Relaxed structures: P63/mmc Nb4AlC3(0001) on P63/mmc Mg(0001)

1 cell of Nb4AlC3(0001) on 1 of Mg(0001), with [2-1-10] along [11-20]; the film is strained by +0.2% and +0.2% in the plane and +0.0% along its normal. The learned potential PET-MAD placed the film on the substrate, for up to three pairs of terminations. DFT then relaxed up to 6 Å on each side of the interface, with the rest of the substrate held and the rest of the film rigid, and the same atoms of each slab alone.

The interface (1 Al, 3 C, 5 Mg and 4 Nb atoms), relaxed in r2SCAN+rVV10:
13
Lattice="3.1418 0 0 -1.5709 2.7208 0 0 0 35.84" pbc="T T F"
Mg 1.571 0.907 6.612
Mg 0.001 1.813 9.228
Mg 1.571 0.907 11.825
Mg 0 1.807 14.386
Mg 1.568 0.896 16.971
Nb 0.001 1.799 19.436
C 1.569 2.707 20.585
Nb 1.565 0.895 21.892
C -0.002 1.8 23.238
Nb 1.565 2.709 24.558
C 1.566 0.894 25.856
Nb -0.006 1.802 27.028
Al 1.573 2.705 29.233

The strained slab of P63/mmc Nb4AlC3(0001) alone (1 Al, 3 C and 4 Nb atoms), relaxed in r2SCAN+rVV10:
8
Lattice="3.1418 0 0 -1.5709 2.7208 0 0 0 23.04" pbc="T T F"
Nb -0.014 1.802 6.634
C 1.56 2.708 7.757
Nb 1.565 0.891 9.078
C -0.009 1.799 10.422
Nb 1.561 2.707 11.742
C 1.561 0.893 13.04
Nb -0.01 1.801 14.213
Al 1.568 2.704 16.418

The interface (1 Al, 3 C, 5 Mg and 4 Nb atoms), relaxed in r2SCAN+rVV10:
13
Lattice="3.1418 0 0 -1.5709 2.7208 0 0 0 35.84" pbc="T T F"
Mg 1.571 0.907 6.695
Mg 0.001 1.813 9.312
Mg 1.571 0.907 11.909
Mg 0.014 1.803 14.471
Mg 1.576 0.897 17.048
Al -0.003 1.807 19.394
Nb 1.574 0.896 21.596
C 1.575 2.71 22.796
Nb 0.007 1.801 24.086
C 1.576 0.895 25.422
Nb -1.565 2.712 26.716
C 0.005 1.803 28.088
Nb 1.577 0.896 29.194

The strained slab of P63/mmc Nb4AlC3(0001) alone (1 Al, 3 C and 4 Nb atoms), relaxed in r2SCAN+rVV10:
8
Lattice="3.1418 0 0 -1.5709 2.7208 0 0 0 23.04" pbc="T T F"
Al 0 1.805 6.603
Nb 1.564 0.902 8.823
C 1.566 2.715 10.027
Nb -0.003 1.806 11.316
C 1.569 0.899 12.646
Nb 1.569 2.716 13.94
C -0.002 1.807 15.312
Nb 1.57 0.9 16.418
